Relaxed structures from a DFT study of the reaction N-H* + B2H6 → N-B2H5* + H2 (first ligand exchange) on β-Si3N4(0001) with 6.0 NH2 and 6.0 NH per nm²

They can include metastable forms and reference structures, such as a clean host or a free molecule. Learned potentials proposed many of the starting structures, and made any amorphous part.

A slab (B2H49N69Si45), relaxed in r2SCAN+rVV10 with the first 60 atoms held:
165
Lattice="13.1581 0 0 -6.5791 11.3953 0 0 0 25" pbc="T T F"
H 10.907 0.976 6
H 6.859 1.361 6
H 1.971 1.461 6
H 4.328 4.775 6
H 0.28 5.159 6
H 8.55 5.26 6
H -2.251 8.573 6
H 6.859 8.958 6
H 1.971 9.058 6
H 4.546 1.866 6.36
H -0.657 2.727 6.36
H 9.269 3.005 6.359
H -2.033 5.664 6.36
H 5.922 6.525 6.36
H 2.689 6.803 6.359
H 4.546 9.463 6.36
H -0.657 10.323 6.36
H -3.89 10.602 6.359
N 8.772 0 7.197
Si 10.487 0.212 7.197
Si 7.731 1.379 7.197
Si 1.52 2.207 7.197
N -0.203 2.392 7.197
N 4.609 2.426 7.197
N 8.752 2.779 7.197
N 2.193 3.798 7.197
Si 3.908 4.011 7.197
Si 1.152 5.177 7.197
Si 8.099 6.006 7.197
N -1.97 6.225 7.197
N 6.376 6.191 7.197
N 2.173 6.577 7.197
N -4.386 7.597 7.197
Si -2.672 7.809 7.197
Si 7.731 8.975 7.197
Si 1.52 9.804 7.197
N -0.203 9.989 7.197
N 4.609 10.023 7.197
N -4.406 10.375 7.197
N 4.386 0 8.649
N 10.985 1.02 8.649
N 1.97 1.372 8.649
N 6.783 1.406 8.649
Si 5.059 1.591 8.649
Si -1.152 2.42 8.649
Si 9.251 3.586 8.649
N -2.193 3.799 8.649
N 4.406 4.818 8.649
N 0.203 5.205 8.649
N 8.549 5.171 8.649
Si -1.52 5.389 8.649
Si 5.427 6.218 8.649
Si 2.672 7.384 8.649
N 4.386 7.597 8.649
N -2.173 8.617 8.649
N 1.97 8.969 8.649
N 6.782 9.003 8.649
Si 5.059 9.188 8.649
Si -1.152 10.017 8.649
Si -3.908 11.183 8.649
Si 10.492 0.201 10.103
Si 7.738 1.39 10.103
Si 1.505 2.208 10.102
N -0.219 2.392 10.095
N 4.617 2.413 10.093
N 8.761 2.791 10.094
N 2.193 3.799 10.131
Si 3.914 3.998 10.101
Si 1.158 5.189 10.102
Si 8.086 6.007 10.102
N -1.961 6.212 10.094
N 6.361 6.191 10.094
N 2.181 6.592 10.094
N -4.385 7.597 10.131
Si -2.664 7.797 10.103
Si 7.739 8.987 10.101
Si 1.505 9.802 10.105
N -0.219 9.987 10.095
N 4.615 10.009 10.095
N -4.399 10.389 10.094
N 2.192 11.393 10.133
N 4.383 0.002 11.643
N 10.99 1 11.557
N 1.951 1.376 11.555
N 6.796 1.422 11.555
Si 5.076 1.587 11.554
Si -1.164 2.407 11.557
Si 9.246 3.602 11.556
N -2.193 3.798 11.648
N 4.413 4.8 11.555
N 0.216 5.223 11.557
N 8.531 5.175 11.556
Si -1.506 5.385 11.557
Si 5.419 6.205 11.555
Si 2.671 7.399 11.552
N 4.388 7.597 11.649
N -2.167 8.6 11.557
N 1.944 8.969 11.569
N 6.795 9.017 11.556
Si 5.077 9.184 11.554
Si -1.167 10.008 11.554
Si -3.914 11.2 11.555
N -0.154 2.423 12.935
N 4.563 2.449 12.936
N 8.752 2.727 12.938
N 6.424 6.22 12.937
N -2.019 6.251 12.937
N 2.202 6.503 12.936
N -0.165 10.039 12.936
N 4.556 10.052 12.934
N -4.405 10.323 12.937
Si 10.476 0.234 13.027
Si 7.717 1.37 13.025
Si 1.538 2.206 13.021
Si 3.9 4.019 13.017
Si 1.144 5.152 13.018
Si 8.118 6.007 13.021
Si -2.682 7.825 13.022
Si 7.725 8.961 13.019
Si 1.525 9.829 13.021
N 8.772 0.007 13.188
N 2.196 3.795 13.182
N -4.387 7.598 13.185
H 4.153 1.816 13.622
H 9.506 2.687 13.623
H -0.499 3.09 13.624
H -2.43 5.619 13.623
H 2.995 6.384 13.571
H 6.079 6.891 13.622
H -3.65 10.281 13.621
H -0.509 10.719 13.614
H 4.227 9.413 13.651
H 1.853 7.895 14.173
N 10.925 1.132 14.423
N 6.715 1.295 14.425
N 2.099 1.377 14.427
N 4.336 4.932 14.418
N 0.146 5.101 14.425
N 8.677 5.177 14.428
N -2.237 8.727 14.426
N 1.944 8.885 14.417
N 6.723 8.902 14.431
H -0.517 5.852 14.549
H 1.79 0.426 14.568
H 11.899 1.348 14.571
H 6.051 2.041 14.572
H 8.366 4.227 14.572
H 5.315 5.135 14.561
H -1.256 8.93 14.558
H 6.111 9.69 14.592
H 10.447 0.885 15.278
H 7.198 1.044 15.276
H 2.047 1.913 15.282
H 3.889 4.636 15.274
H 0.647 4.912 15.283
H 8.635 5.714 15.283
H -2.666 8.409 15.284
H 7.222 8.657 15.275
B 2.161 9.077 15.796
H 3.183 9.994 16.102
H 8.759 0.31 16.289
H 1.242 9.954 16.435
H 2.293 8.132 16.515
B 2.278 10.608 16.749
H 2.487 10.452 17.91
